Relaxed crystal structures

LiPrGe2 (Pnma), relaxed in r2SCAN:
{"group": "Pnma", "cell": {"a": 7.894, "b": 3.97, "c": 10.79}, "sites": [["Li", "4c", 0.0094, 0.25, 0.1108], ["Pr", "4c", 0.3616, 0.25, 0.8649], ["Ge", "4c", 0.2785, 0.25, 0.5684], ["Ge", "4c", 0.3419, 0.25, 0.1825]]}

Sm2Ir3Ge5 (Ibam), relaxed in r2SCAN:
{"group": "Ibam", "cell": {"a": 10.202, "b": 11.83, "c": 6.06}, "sites": [["Sm", "8j", 0.2275, 0.3672, 0], ["Ir", "4a", 0, 0, 0.25], ["Ir", "8j", 0.1106, 0.6415, 0], ["Ge", "4b", 0.5, 0, 0.25], ["Ge", "8g", 0, 0.2249, 0.25], ["Ge", "8j", 0.1601, 0.0997, 0]]}
